Relaxed structures from a DFT study of gaseous ScCl2(SMe); name: dichloro(methanethiolato)scandium

They can include metastable forms and fragments. An ion may have rearranged or come apart. Learned potentials proposed many of the starting structures.

The neutral form of ScCl2(SMe) (1 C, 2 Cl, 3 H, 1 S and 1 Sc atoms, singlet), relaxed in ωB97X-D3(BJ):
8
pbc="F F F"
Sc 0.896 1.043 1.059
Cl -0.156 2.712 -0.105
Cl 2.367 1.415 2.759
C -0.714 -1.01 -0.85
S 0.469 -1.191 0.531
H -1.652 -1.486 -0.568
H -0.302 -1.515 -1.723
H -0.908 0.032 -1.103

The cation of ScCl2(SMe) (1 C, 2 Cl, 3 H, 1 S and 1 Sc atoms, charge +1, doublet), relaxed in ωB97X-D3(BJ):
8
pbc="F F F"
Sc 1.572 1.282 0.482
Cl 0.373 2.732 -0.686
Cl 0.932 0.727 2.529
C -0.722 -0.955 -0.45
S 1.038 -0.905 -0.765
H -0.861 -1.108 0.626
H -1.16 -1.775 -1.013
H -1.172 0.003 -0.723

The anion of ScCl2(SMe) (1 C, 2 Cl, 3 H, 1 S and 1 Sc atoms, charge -1, doublet), relaxed in ωB97X-D3(BJ):
8
pbc="F F F"
Sc 1.159 -0.167 -1.301
Cl 2.053 -1.104 -3.318
Cl 2.361 1.458 0.009
C -1.111 0.031 1.037
S -1.09 -0.876 -0.548
H -1.231 -0.672 1.864
H -0.193 0.599 1.205
H -1.948 0.732 1.053

The neutral form of ScCl(SMe) (1 C, 1 Cl, 3 H, 1 S and 1 Sc atoms, doublet), relaxed in ωB97X-D3(BJ):
7
pbc="F F F"
Sc 0.45 -1.384 -0.89
Cl 2.105 -2.741 0.119
C -0.465 0.859 0.255
S -1.193 0.327 -1.334
H 0.346 0.208 0.657
H -0.016 1.847 0.158
H -1.226 0.884 1.035

The cation of ScCl(SMe) (1 C, 1 Cl, 3 H, 1 S and 1 Sc atoms, charge +1, singlet), relaxed in ωB97X-D3(BJ):
7
pbc="F F F"
Sc -1.5 -0.342 -0.263
Cl -3.14 -0.829 -1.649
C 0.965 0.246 0.495
S 0.463 0.107 -1.253
H 1.742 -0.483 0.718
H 1.314 1.254 0.708
H 0.156 0.047 1.244

The anion of ScCl(SMe) (1 C, 1 Cl, 3 H, 1 S and 1 Sc atoms, charge -1, singlet), relaxed in ωB97X-D3(BJ):
7
pbc="F F F"
Sc 1.093 -1.346 -0.003
Cl 2.185 -3.381 -0.535
C -0.655 1.027 0.202
S -0.687 -0.149 -1.191
H 0.089 0.766 0.975
H -0.399 2.028 -0.149
H -1.625 1.056 0.701
